Relaxed surfaces of NaMgCaYCo3Si3 (P4/nmm)

Miller indices refer to the conventional cell with roughly a = 3.9 Å, c = 24.8 Å. A slab's termination, or an adsorbate's site, needn't be the most stable one. Unless it was free, the lattice is the bulk crystal's, which may come from another functional.

A (001) slab (2 Ca, 6 Co, 2 Mg, 2 Na, 6 Si and 2 Y atoms), relaxed in r2SCAN+rVV10:
20
Lattice="3.8512 0 0 0 3.8512 0 0 0 37.8231" pbc="T T F"
Na 2.888 2.888 7.625
Mg 0.963 0.963 9.639
Ca 2.888 2.888 11.704
Si 0.963 0.963 12.904
Co 2.888 0.963 14.077
Co 0.963 2.888 14.077
Si 2.888 2.888 15.24
Y 0.963 0.963 16.508
Si 2.888 2.888 17.74
Co 2.888 0.963 18.912
Co 0.963 2.888 18.912
Si 0.963 0.963 20.083
Y 2.888 2.888 21.315
Si 0.963 0.963 22.583
Co 2.888 0.963 23.746
Co 0.963 2.888 23.746
Si 2.888 2.888 24.919
Ca 0.963 0.963 26.119
Mg 2.888 2.888 28.184
Na 0.963 0.963 30.198

A (101) slab (6 Ca, 18 Co, 6 Mg, 6 Na, 18 Si and 6 Y atoms), relaxed in r2SCAN+rVV10 with the first 24 atoms held:
60
Lattice="3.8512 0 0 0 25.2025 0 0 0 27.6551" pbc="T T F"
Co 2.888 16.351 11.712
Si 0.963 17.511 11.892
Si 2.888 5.337 11.958
Co 0.963 6.498 12.137
Mg 0.963 20.756 12.393
Y 2.888 8.906 12.509
Co 0.963 11.277 12.876
Si 2.888 12.437 13.055
Na 0.963 25.056 13.058
Si 2.888 14.909 13.438
Co 0.963 16.056 13.615
Ca 0.963 3.844 13.675
Co 2.888 6.204 14.04
Ca 2.888 18.416 13.98
Si 0.963 7.351 14.217
Si 0.963 9.823 14.6
Na 2.888 22.406 14.597
Co 2.888 10.983 14.779
Y 0.963 13.354 15.146
Mg 2.888 1.504 15.262
Co 2.888 15.762 15.518
Si 0.963 16.923 15.698
Si 2.888 4.749 15.764
Co 0.963 5.909 15.943
Mg 2.888 3.937 7.019
Si 2.888 6.558 7.9
Co 0.963 7.353 8.452
Y 2.888 9.536 8.626
Na 0.963 1.226 8.661
Si 2.888 12.911 9.091
Co 0.963 11.847 9.217
Si 2.888 15.52 9.504
Ca 0.963 4.735 9.675
Ca 2.888 18.58 9.81
Co 0.963 16.471 9.969
Co 2.888 6.886 10.258
Si 0.963 7.993 10.498
Na 2.888 23.047 10.554
Si 0.963 10.408 10.837
Co 2.888 11.555 10.988
Y 0.963 13.928 11.228
Mg 2.888 2.235 11.357
Mg 0.963 20.025 16.298
Y 2.888 8.332 16.427
Co 0.963 10.705 16.667
Si 2.888 11.852 16.818
Na 0.963 24.415 17.101
Si 2.888 14.267 17.157
Co 0.963 15.373 17.397
Co 2.888 5.789 17.686
Ca 0.963 3.68 17.846
Ca 2.888 17.525 17.98
Si 0.963 6.74 18.151
Co 2.888 10.413 18.438
Si 0.963 9.349 18.564
Y 0.963 12.724 19.029
Na 2.888 21.034 18.994
Co 2.888 14.907 19.203
Si 0.963 15.702 19.755
Mg 0.963 18.323 20.636

A (113) slab (8 Ca, 24 Co, 8 Mg, 8 Na, 24 Si and 8 Y atoms), relaxed in r2SCAN+rVV10 with the first 36 atoms held:
80
Lattice="5.4464 0 0 2.7232 26.2121 0 0 0 27.0787" pbc="T T F"
Ca 2.723 1.999 11.288
Si 2.723 10.826 11.317
Mg 2.723 19.39 11.261
Si 5.446 3.151 11.666
Y 5.446 11.991 11.699
Na 5.446 21.26 11.874
Si 2.723 13.203 12.097
Co 1.362 9.287 12.246
Co 4.085 9.287 12.246
Si 2.723 5.37 12.394
Na 2.723 23.525 12.617
Y 5.446 6.583 12.792
Si 5.446 15.422 12.825
Si 2.723 7.748 13.174
Ca 2.723 16.575 13.203
Mg 5.446 25.395 13.23
Co 1.362 3.843 13.326
Co 4.085 3.843 13.326
Co 4.085 13.882 13.753
Co 6.808 13.882 13.753
Mg 5.446 18.541 13.848
Ca 5.446 1.15 13.876
Si 5.446 9.977 13.905
Si 2.723 2.302 14.254
Y 2.723 11.142 14.287
Na 2.723 20.412 14.462
Si 5.446 12.355 14.685
Co 1.362 8.438 14.833
Co 4.085 8.438 14.833
Si 5.446 4.521 14.981
Na 5.446 22.676 15.205
Y 2.723 5.734 15.379
Si 2.723 14.573 15.413
Si 5.446 6.899 15.761
Ca 5.446 15.726 15.791
Mg 2.723 24.547 15.818
Si 5.446 17.056 7.682
Ca 2.723 18.049 7.743
Si 5.446 11.655 8.737
Co 4.109 15.633 8.702
Co 6.784 15.633 8.702
Mg 5.446 20 8.713
Y 2.723 12.898 9.058
Na 2.723 22.05 9.109
Si 5.446 14.038 9.456
Si 5.446 6.206 9.84
Co 1.33 10.226 9.753
Co 4.116 10.226 9.753
Na 5.446 24.358 9.898
Y 2.723 7.491 10.166
Si 2.723 16.272 10.269
Si 5.446 8.609 10.526
Ca 5.446 17.38 10.63
Co 1.321 4.765 10.846
Co 4.125 4.765 10.846
Mg 2.723 26.16 10.853
Co 4.098 14.695 11.168
Co 6.794 14.695 11.168
Co 1.375 3.03 15.911
Co 4.071 3.03 15.911
Co 1.402 12.96 16.233
Co 4.044 12.96 16.233
Mg 2.723 17.777 16.226
Ca 2.723 0.345 16.449
Si 2.723 9.116 16.552
Si 5.446 1.453 16.81
Y 5.446 10.234 16.913
Si 2.723 11.518 17.239
Na 5.446 19.579 17.181
Co 1.393 7.498 17.326
Co 4.053 7.498 17.326
Si 2.723 3.686 17.623
Y 5.446 4.827 18.02
Na 2.723 21.887 17.97
Si 2.723 6.069 18.342
Co 1.386 2.091 18.376
Co 4.06 2.091 18.376
Mg 5.446 23.936 18.365
Ca 2.723 25.888 19.336
Si 2.723 0.669 19.397

A (100) slab (6 Ca, 18 Co, 6 Mg, 6 Na, 18 Si and 6 Y atoms), relaxed in r2SCAN+rVV10 with the first 20 atoms held:
60
Lattice="3.8512 0 0 0 24.9065 0 0 0 24.928" pbc="T T F"
Mg 0.963 3.16 11.501
Si 0.963 6.443 11.501
Co 2.888 7.617 11.501
Y 0.963 10.054 11.501
Co 2.888 12.453 11.501
Si 0.963 13.626 11.501
Si 0.963 16.129 11.501
Co 2.888 17.289 11.501
Ca 0.963 19.677 11.501
Na 0.963 23.715 11.501
Na 2.888 1.192 13.427
Ca 2.888 5.23 13.427
Co 0.963 7.617 13.427
Si 2.888 8.778 13.427
Si 2.888 11.28 13.427
Co 0.963 12.453 13.427
Y 2.888 14.852 13.427
Co 0.963 17.289 13.427
Si 2.888 18.464 13.427
Mg 2.888 21.747 13.427
Mg 0.963 4.176 6.918
Si 0.963 6.948 7.346
Ca 0.963 19.067 7.25
Si 0.963 13.457 7.505
Si 0.963 16.074 7.52
Na 0.963 23.402 7.484
Y 0.963 10.043 7.577
Co 2.888 7.843 7.743
Co 2.888 12.427 7.793
Co 2.888 17.083 7.849
Na 2.888 1.678 8.963
Mg 2.888 21.382 9.327
Ca 2.888 5.444 9.383
Y 2.888 14.793 9.468
Co 0.963 7.696 9.59
Si 2.888 8.832 9.65
Si 2.888 11.269 9.62
Co 0.963 12.426 9.595
Co 0.963 17.245 9.576
Si 2.888 18.449 9.565
Co 2.888 12.48 15.333
Si 0.963 13.638 15.308
Si 0.963 16.075 15.278
Co 2.888 17.21 15.338
Si 0.963 6.457 15.363
Co 2.888 7.662 15.352
Y 0.963 10.113 15.46
Ca 0.963 19.463 15.545
Mg 0.963 3.524 15.6
Na 0.963 23.229 15.965
Co 0.963 7.824 17.079
Co 0.963 12.479 17.135
Co 0.963 17.064 17.185
Na 2.888 1.505 17.444
Si 2.888 8.833 17.408
Si 2.888 11.449 17.423
Y 2.888 14.864 17.351
Si 2.888 17.958 17.581
Ca 2.888 5.84 17.677
Mg 2.888 20.73 18.009

A (102) slab (6 Ca, 18 Co, 6 Mg, 6 Na, 18 Si and 6 Y atoms), relaxed in r2SCAN+rVV10 with the first 28 atoms held:
60
Lattice="3.8512 0 0 0 26.0703 0 0 0 29.0196" pbc="T T F"
Si 0.963 9.354 11.889
Co 2.888 10.475 12.235
Si 2.888 4.164 12.299
Ca 2.888 17.945 12.53
Co 0.963 5.286 12.646
Na 0.963 24.649 12.587
Y 0.963 12.767 12.944
Y 2.888 7.614 13.366
Co 2.888 15.095 13.664
Na 2.888 21.803 13.723
Ca 0.963 2.436 13.78
Si 0.963 16.217 14.011
Co 0.963 9.906 14.075
Si 2.888 11.027 14.422
Co 2.888 4.717 14.486
Si 0.963 5.826 14.829
Mg 0.963 19.353 14.981
Mg 2.888 25.96 15.009
Si 2.888 13.417 15.161
Co 0.963 14.526 15.504
Si 0.963 8.216 15.568
Co 2.888 9.337 15.915
Si 2.888 3.026 15.978
Ca 2.888 16.807 16.209
Co 0.963 4.148 16.325
Na 0.963 23.511 16.267
Y 0.963 11.629 16.623
Y 2.888 6.476 17.045
Mg 2.888 3.514 7.199
Na 0.963 0.627 8.388
Si 2.888 5.965 8.456
Co 0.963 6.663 9.122
Y 2.888 8.777 9.611
Na 2.888 23.366 9.896
Ca 0.963 3.9 9.952
Co 0.963 11.05 10.543
Si 2.888 12.142 10.64
Co 2.888 5.943 10.842
Mg 2.888 1.176 11.237
Si 0.963 7.003 11.239
Si 2.888 14.57 11.412
Mg 0.963 20.746 11.373
Co 0.963 15.513 11.951
Co 2.888 13.933 17.346
Na 2.888 20.408 17.578
Co 0.963 8.769 17.73
Si 0.963 15.017 17.758
Ca 0.963 1.673 17.884
Co 2.888 3.772 18.032
Si 2.888 9.882 18.049
Si 0.963 4.661 18.615
Si 2.888 12.197 18.75
Mg 0.963 17.794 18.764
Co 0.963 13.234 19.176
Si 0.963 7.124 19.377
Co 2.888 8.195 19.41
Ca 2.888 15.19 20.175
Y 0.963 10.285 20.378
Co 2.888 12.465 20.876
Si 0.963 13.036 21.552

A (102) slab (10 Ca, 30 Co, 10 Mg, 10 Na, 30 Si and 10 Y atoms), relaxed in r2SCAN+rVV10 with the first 28 atoms held:
100
Lattice="3.8512 0 0 0 26.0703 0 0 0 36.3781" pbc="T T F"
Si 0.963 8.216 15.568
Co 2.888 9.337 15.915
Si 2.888 3.026 15.978
Ca 2.888 16.807 16.209
Co 0.963 4.148 16.325
Na 0.963 23.511 16.267
Y 0.963 11.629 16.623
Y 2.888 6.476 17.045
Co 2.888 13.957 17.343
Na 2.888 20.665 17.402
Ca 0.963 1.298 17.46
Si 0.963 15.079 17.69
Co 0.963 8.768 17.754
Si 2.888 9.889 18.101
Co 2.888 3.579 18.165
Si 0.963 4.688 18.508
Mg 0.963 18.216 18.66
Mg 2.888 24.822 18.688
Si 2.888 12.28 18.84
Si 0.963 7.079 19.247
Co 0.963 13.389 19.183
Co 2.888 8.199 19.594
Si 2.888 1.888 19.658
Ca 2.888 15.669 19.888
Na 0.963 22.373 19.946
Co 0.963 3.01 20.005
Y 0.963 10.491 20.303
Y 2.888 5.339 20.725
Mg 2.888 3.599 7.154
Na 0.963 0.672 8.357
Si 2.888 6.055 8.452
Co 0.963 6.754 9.139
Y 2.888 8.881 9.636
Ca 0.963 3.991 9.88
Na 2.888 23.045 9.928
Co 0.963 10.986 10.567
Si 2.888 12.047 10.556
Co 2.888 6.008 10.834
Mg 2.888 1.338 11.133
Si 0.963 7.042 11.268
Si 2.888 14.526 11.338
Mg 0.963 20.543 11.559
Ca 2.888 17.495 11.834
Co 0.963 15.387 11.949
Si 0.963 9.354 11.987
Si 2.888 4.218 12.227
Co 2.888 10.458 12.274
Na 0.963 24.853 12.377
Co 0.963 5.305 12.655
Y 0.963 12.751 12.837
Y 2.888 7.625 13.405
Co 2.888 15.065 13.641
Ca 0.963 2.471 13.739
Na 2.888 21.984 13.8
Si 0.963 16.222 13.981
Co 0.963 9.93 14.132
Si 2.888 11.044 14.43
Co 2.888 4.708 14.465
Mg 0.963 19.14 14.456
Si 0.963 5.817 14.833
Mg 2.888 25.983 14.975
Si 2.888 13.432 15.152
Co 0.963 14.533 15.503
Co 2.888 12.816 21.037
Ca 0.963 0.163 21.152
Na 2.888 19.491 21.241
Co 0.963 7.622 21.413
Si 0.963 13.928 21.389
Co 2.888 2.439 21.839
Si 2.888 8.747 21.763
Si 0.963 3.536 22.189
Mg 0.963 16.973 22.404
Si 2.888 11.137 22.527
Mg 2.888 23.919 22.711
Si 0.963 5.912 22.904
Co 0.963 12.241 22.91
Co 2.888 7.024 23.194
Si 2.888 0.747 23.343
Ca 2.888 14.435 23.645
Co 0.963 1.897 23.693
Y 0.963 9.307 23.942
Na 0.963 21.388 23.933
Y 2.888 4.187 24.491
Co 2.888 11.614 24.721
Na 2.888 18.066 24.968
Co 0.963 6.467 25.059
Si 0.963 12.687 25.172
Si 2.888 7.566 25.346
Co 2.888 1.522 25.394
Ca 0.963 25.526 25.375
Si 0.963 2.384 26.009
Si 2.888 9.86 26.089
Mg 0.963 15.455 26.192
Co 0.963 10.884 26.543
Si 0.963 4.865 26.784
Co 2.888 5.918 26.751
Ca 2.888 12.835 27.59
Y 0.963 7.927 27.721
Co 2.888 10.098 28.221
Si 0.963 10.67 28.911

A (112) slab (8 Ca, 24 Co, 8 Mg, 8 Na, 24 Si and 8 Y atoms), relaxed in r2SCAN+rVV10 with the first 30 atoms held:
80
Lattice="5.4464 0 0 0 25.495 0 0 0 26.0337" pbc="T T F"
Y 2.723 8.368 11.174
Si 0 9.565 11.436
Co 1.362 15.727 11.39
Co 4.085 15.727 11.39
Na 0 22.295 11.432
Si 2.723 11.858 11.937
Na 2.723 24.623 11.941
Co 1.362 5.696 11.984
Co 4.085 5.696 11.984
Y 0 13.055 12.199
Mg 0 1.051 12.362
Si 2.723 14.302 12.472
Ca 2.723 3.073 12.804
Co 1.362 10.421 13.017
Co 4.085 10.421 13.017
Si 0 16.583 12.971
Si 0 4.258 13.063
Ca 2.723 17.768 13.23
Si 2.723 6.539 13.562
Mg 0 19.79 13.672
Y 0 7.786 13.835
Co 1.362 15.145 14.05
Co 4.085 15.145 14.05
Si 2.723 8.983 14.096
Na 2.723 21.713 14.092
Co 1.362 5.114 14.644
Co 4.085 5.114 14.644
Si 0 11.276 14.598
Na 0 24.041 14.602
Y 2.723 12.473 14.859
Ca 2.723 18.634 7.555
Si 0 17.655 7.655
Si 2.723 7.793 8.252
Mg 0 20.675 8.419
Y 0 8.949 8.549
Na 2.723 22.814 8.532
Si 2.723 10.105 8.812
Co 1.34 16.368 8.839
Co 4.107 16.368 8.839
Na 0 25.247 9.17
Si 0 12.467 9.316
Co 1.419 6.433 9.398
Co 4.027 6.433 9.398
Y 2.723 13.697 9.458
Si 0 14.871 9.779
Mg 2.723 1.692 9.883
Ca 0 3.912 9.895
Co 1.362 11.019 10.325
Co 4.085 11.019 10.325
Si 2.723 17.199 10.317
Si 2.723 4.892 10.351
Ca 0 18.288 10.573
Mg 2.723 20.282 10.767
Si 0 7.115 10.907
Si 0 13.715 15.119
Mg 2.723 0.551 15.274
Ca 0 2.551 15.46
Si 2.723 3.641 15.721
Co 1.365 9.841 15.656
Co 4.081 9.841 15.656
Si 2.723 15.939 15.681
Ca 0 16.968 16.11
Si 0 5.945 16.244
Mg 2.723 19.189 16.152
Y 2.723 7.168 16.627
Co 1.402 14.423 16.63
Co 4.045 14.423 16.63
Si 0 8.375 16.733
Na 0 21.101 16.874
Co 1.342 4.472 17.201
Co 4.104 4.472 17.201
Si 2.723 10.745 17.257
Na 2.723 23.517 17.511
Mg 0 0.161 17.612
Y 0 11.834 17.554
Si 2.723 13.111 17.797
Co 1.368 9.297 18.159
Co 4.078 9.297 18.159
Si 0 3.186 18.377
Ca 2.723 2.202 18.481

A (103) slab (6 Ca, 18 Co, 6 Mg, 6 Na, 18 Si and 6 Y atoms), relaxed in r2SCAN+rVV10 with the first 30 atoms held:
60
Lattice="3.8512 0 0 0 27.4557 0 0 0 29.0925" pbc="T T F"
Co 2.888 9.271 11.926
Co 0.963 14.469 12.214
Mg 0.963 19.322 12.343
Ca 0.963 1.098 12.38
Y 2.888 6.285 12.663
Y 0.963 11.447 12.936
Ca 2.888 16.634 13.219
Mg 2.888 25.866 13.256
Co 2.888 3.263 13.385
Co 0.963 8.461 13.673
Si 0.963 4.316 13.873
Co 2.888 13.658 13.961
Si 2.888 9.525 14.167
Na 0.963 23.27 14.174
Si 0.963 14.724 14.455
Si 2.888 1.388 14.637
Si 0.963 6.586 14.926
Na 2.888 20.297 14.918
Co 0.963 2.453 15.131
Si 2.888 11.795 15.22
Co 2.888 7.651 15.42
Co 0.963 12.848 15.708
Mg 0.963 17.702 15.837
Ca 0.963 26.933 15.874
Y 2.888 4.664 16.157
Y 0.963 9.827 16.429
Ca 2.888 15.014 16.713
Mg 2.888 24.245 16.749
Co 2.888 1.643 16.878
Co 0.963 6.84 17.166
Si 2.888 5.544 7.586
Co 0.963 6.023 8.337
Ca 0.963 3.228 8.662
Y 2.888 8.101 9.119
Mg 2.888 0.475 9.711
Co 2.888 5.035 9.918
Co 0.963 10.084 10.361
Si 0.963 6.007 10.48
Na 0.963 25.203 10.536
Si 2.888 11.16 10.572
Si 2.888 3.078 11.083
Na 2.888 21.999 11.344
Si 0.963 8.214 11.476
Co 0.963 4.099 11.639
Si 2.888 13.507 11.652
Si 0.963 2.604 17.44
Co 2.888 12.013 17.453
Si 2.888 7.898 17.617
Na 0.963 21.568 17.749
Si 0.963 13.034 18.01
Si 0.963 4.951 18.521
Si 2.888 10.104 18.612
Na 2.888 18.364 18.556
Co 2.888 6.027 18.731
Co 0.963 11.077 19.175
Mg 0.963 15.636 19.381
Y 0.963 8.011 19.973
Ca 2.888 12.883 20.431
Co 2.888 10.089 20.755
Si 0.963 10.568 21.506

A (102) slab (6 Ca, 18 Co, 6 Mg, 6 Na, 18 Si and 6 Y atoms), relaxed in r2SCAN+rVV10 with the first 24 atoms held:
60
Lattice="3.8512 0 0 0 26.0703 0 0 0 26.3102" pbc="T T F"
Si 0.963 6.964 11.149
Mg 2.888 1.028 11.329
Mg 0.963 20.491 11.302
Si 2.888 14.555 11.482
Co 0.963 15.664 11.824
Si 0.963 9.354 11.889
Co 2.888 10.475 12.235
Si 2.888 4.164 12.299
Ca 2.888 17.945 12.53
Co 0.963 5.286 12.646
Na 0.963 24.649 12.587
Y 0.963 12.767 12.944
Y 2.888 7.614 13.366
Co 2.888 15.095 13.664
Na 2.888 21.803 13.723
Ca 0.963 2.436 13.78
Si 0.963 16.217 14.011
Co 0.963 9.906 14.075
Si 2.888 11.027 14.422
Co 2.888 4.717 14.486
Si 0.963 5.826 14.829
Mg 0.963 19.353 14.981
Mg 2.888 25.96 15.009
Si 2.888 13.417 15.161
Mg 2.888 3.327 7.231
Si 2.888 15.79 7.737
Si 0.963 10.831 8.116
Co 0.963 16.585 8.311
Si 2.888 5.794 8.443
Na 0.963 0.463 8.491
Ca 2.888 18.72 8.452
Co 2.888 11.555 8.694
Co 0.963 6.523 9.055
Y 0.963 13.823 9.075
Y 2.888 8.751 9.479
Na 2.888 23.032 9.847
Ca 0.963 3.788 9.978
Co 2.888 16.216 10.017
Co 0.963 11.053 10.427
Si 0.963 17.364 10.359
Co 2.888 5.899 10.808
Si 2.888 12.164 10.778
Si 0.963 8.218 15.532
Co 0.963 14.482 15.502
Co 2.888 9.328 15.884
Si 2.888 3.017 15.951
Co 0.963 4.165 16.293
Ca 2.888 16.593 16.333
Na 0.963 23.42 16.464
Y 0.963 11.63 16.831
Y 2.888 6.558 17.235
Co 2.888 13.858 17.255
Co 0.963 8.826 17.616
Na 2.888 19.918 17.819
Ca 0.963 1.661 17.859
Si 0.963 14.587 17.867
Co 2.888 3.796 18
Si 2.888 9.55 18.194
Si 0.963 4.591 18.573
Mg 0.963 17.054 19.079

A (112) slab (8 Ca, 24 Co, 8 Mg, 8 Na, 24 Si and 8 Y atoms), relaxed in r2SCAN+rVV10 with the first 30 atoms held:
80
Lattice="5.4464 0 0 0 25.495 0 0 0 25.4401" pbc="T T F"
Mg 0 1.051 10.735
Si 2.723 14.302 10.845
Ca 2.723 3.073 11.177
Si 0 16.583 11.344
Si 0 4.258 11.436
Co 1.362 10.421 11.39
Co 4.085 10.421 11.39
Ca 2.723 17.768 11.603
Si 2.723 6.539 11.935
Mg 0 19.79 12.045
Y 0 7.786 12.208
Co 1.362 15.145 12.423
Co 4.085 15.145 12.423
Si 2.723 8.983 12.469
Na 2.723 21.713 12.465
Co 1.362 5.114 13.017
Co 4.085 5.114 13.017
Si 0 11.276 12.971
Na 0 24.041 12.975
Y 2.723 12.473 13.233
Mg 2.723 0.469 13.395
Si 0 13.72 13.505
Ca 0 2.491 13.837
Si 2.723 16.001 14.004
Si 2.723 3.676 14.096
Co 1.362 9.839 14.05
Co 4.085 9.839 14.05
Ca 0 17.186 14.263
Si 0 5.957 14.595
Mg 2.723 19.208 14.705
Na 0 25.41 7.511
Si 0 12.475 7.67
Co 1.472 6.325 7.91
Co 3.975 6.325 7.91
Y 2.723 13.651 7.962
Si 0 14.784 8.24
Mg 2.723 1.799 8.254
Ca 0 3.902 8.298
Ca 0 18.109 8.611
Si 2.723 17.175 8.724
Si 2.723 4.764 8.803
Co 1.323 11.119 8.807
Co 4.124 11.119 8.807
Si 0 7.178 9.284
Y 2.723 8.46 9.435
Mg 2.723 20.132 9.384
Na 0 22.162 9.609
Co 1.366 15.726 9.731
Co 4.08 15.726 9.731
Si 0 9.608 9.765
Na 2.723 24.553 10.196
Si 2.723 11.843 10.317
Co 1.359 5.709 10.373
Co 4.087 5.709 10.373
Y 0 13.056 10.607
Y 2.723 7.203 14.833
Si 0 8.416 15.123
Co 1.364 14.55 15.068
Co 4.082 14.55 15.068
Na 0 21.201 15.244
Co 1.357 4.534 15.709
Co 4.089 4.534 15.709
Si 2.723 10.652 15.675
Na 2.723 23.592 15.831
Y 0 11.799 16.005
Mg 0 0.127 16.056
Si 2.723 13.081 16.156
Co 1.4 9.141 16.633
Co 4.046 9.141 16.633
Si 0 15.495 16.637
Si 0 3.084 16.716
Ca 2.723 2.15 16.829
Ca 2.723 16.357 17.142
Si 2.723 5.475 17.2
Mg 0 18.46 17.186
Y 0 6.608 17.478
Co 1.252 13.934 17.53
Co 4.195 13.934 17.53
Si 2.723 7.784 17.77
Na 2.723 20.345 17.929

A (111) slab (8 Ca, 24 Co, 8 Mg, 8 Na, 24 Si and 8 Y atoms), relaxed in r2SCAN+rVV10 with the first 31 atoms held:
80
Lattice="5.4464 0 0 2.7232 25.0549 0 0 0 26.8285" pbc="T T F"
Mg 2.723 2.401 11.401
Ca 5.446 4.459 11.626
Co 4.085 16.595 11.583
Co 6.808 16.595 11.583
Si 2.723 5.665 11.758
Si 5.446 7.986 12.011
Y 2.723 9.255 12.15
Si 5.446 10.473 12.283
Si 2.723 12.806 12.538
Y 5.446 14.024 12.672
Si 2.723 15.293 12.81
Si 5.446 17.614 13.064
Co 1.362 6.684 13.239
Co 4.085 6.684 13.239
Ca 2.723 18.82 13.196
Mg 5.446 20.878 13.421
Na 2.723 22.834 13.635
Co 1.362 11.492 13.764
Co 4.085 11.492 13.764
Na 2.723 0.149 13.894
Mg 5.446 2.105 14.108
Ca 2.723 4.163 14.333
Co 4.085 16.299 14.29
Co 6.808 16.299 14.29
Si 5.446 5.369 14.465
Si 2.723 7.69 14.718
Y 5.446 8.959 14.857
Si 2.723 10.177 14.99
Si 5.446 12.51 15.245
Y 2.723 13.728 15.379
Si 5.446 14.997 15.517
Ca 2.722 19.04 7.432
Si 5.445 18.093 7.655
Na 2.722 23.291 7.914
Co 1.294 7.363 8.031
Co 4.15 7.362 8.031
Mg 5.445 21.138 8.031
Na 2.723 0.807 8.32
Ca 2.722 4.954 8.698
Mg 5.446 2.777 8.879
Co 4.106 16.949 8.977
Co 6.785 16.95 8.977
Si 5.446 5.934 9.064
Si 2.723 8.374 9.333
Y 5.446 9.546 9.373
Si 2.723 10.762 9.607
Si 5.446 13.13 9.872
Y 2.723 14.37 9.873
Si 5.446 15.569 10.078
Si 2.723 17.94 10.354
Mg 2.723 21.043 10.444
Ca 5.446 19.049 10.491
Co 1.366 6.988 10.551
Co 4.08 6.988 10.551
Na 5.446 23.08 10.79
Co 1.36 11.804 11.034
Co 4.086 11.803 11.034
Na 5.446 0.365 11.12
Si 2.723 17.264 15.828
Co 1.371 6.384 15.968
Co 4.076 6.384 15.968
Mg 2.723 20.521 15.957
Ca 5.446 18.324 16.149
Co 1.365 11.202 16.449
Co 4.082 11.203 16.449
Na 5.446 22.512 16.485
Mg 2.724 2.038 16.773
Na 2.725 25.016 16.803
Co 4.037 15.85 16.938
Co 6.855 15.85 16.938
Si 2.724 5.053 17.125
Ca 5.447 4.152 17.367
Si 5.447 7.439 17.38
Y 2.722 8.674 17.632
Si 5.446 9.805 17.652
Si 2.722 12.245 17.968
Y 5.445 13.377 18.126
Si 2.722 14.663 18.238
Co 1.332 10.902 18.979
Co 4.104 10.892 18.978

A (111) slab (8 Ca, 24 Co, 8 Mg, 8 Na, 24 Si and 8 Y atoms), relaxed in r2SCAN+rVV10 with the first 34 atoms held:
80
Lattice="5.4464 0 0 2.7232 25.0549 0 0 0 25.8732" pbc="T T F"
Si 5.446 17.614 10.883
Ca 2.723 18.82 11.015
Co 1.362 6.684 11.057
Co 4.085 6.684 11.057
Mg 5.446 20.878 11.24
Na 2.723 22.834 11.454
Co 1.362 11.492 11.583
Co 4.085 11.492 11.583
Na 2.723 0.149 11.713
Mg 5.446 2.105 11.927
Co 4.085 16.299 12.109
Co 6.808 16.299 12.109
Ca 2.723 4.163 12.151
Si 5.446 5.369 12.283
Si 2.723 7.69 12.537
Y 5.446 8.959 12.676
Si 2.723 10.177 12.809
Si 5.446 12.51 13.064
Y 2.723 13.728 13.197
Si 5.446 14.997 13.336
Si 2.723 17.318 13.59
Ca 5.446 18.524 13.722
Co 1.362 6.388 13.765
Co 4.085 6.388 13.765
Mg 2.723 20.582 13.947
Na 5.446 22.538 14.161
Co 1.362 11.196 14.29
Co 4.085 11.196 14.29
Na 2.723 24.908 14.42
Mg 2.723 1.809 14.634
Co 4.085 16.003 14.816
Co 6.808 16.003 14.816
Ca 5.446 3.867 14.859
Si 2.723 5.073 14.99
Si 5.446 13.145 7.668
Y 2.723 14.346 7.835
Si 5.446 15.503 7.988
Ca 5.446 18.858 8.006
Si 2.723 17.947 8.218
Na 5.445 23.025 8.548
Co 1.461 7.041 8.552
Co 3.984 7.041 8.552
Mg 2.722 20.945 8.573
Na 5.446 0.51 8.849
Co 1.322 11.917 8.943
Co 4.124 11.917 8.943
Ca 5.446 4.65 9.214
Mg 2.723 2.488 9.411
Co 4.081 16.602 9.366
Co 6.811 16.601 9.366
Si 2.723 5.585 9.595
Si 5.446 8.04 9.834
Y 2.723 9.332 9.844
Si 5.446 10.512 10.053
Si 2.723 12.798 10.368
Y 5.446 14.035 10.525
Si 2.723 15.318 10.632
Si 5.447 7.369 15.241
Y 2.723 8.652 15.348
Si 5.446 9.889 15.505
Si 2.723 12.175 15.82
Y 5.447 13.355 16.029
Si 2.723 14.647 16.039
Si 5.447 17.102 16.279
Co 1.358 6.086 16.507
Co 4.089 6.085 16.507
Mg 5.446 20.199 16.463
Ca 2.723 18.037 16.659
Co 1.401 10.771 16.93
Co 4.046 10.77 16.93
Na 2.724 22.177 17.025
Mg 5.447 1.742 17.3
Co 4.185 15.646 17.321
Co 6.708 15.647 17.322
Na 5.447 24.717 17.326
Si 5.447 4.74 17.655
Ca 2.724 3.829 17.867
Si 2.724 7.184 17.886
Y 5.447 8.341 18.038
Si 2.723 9.542 18.205
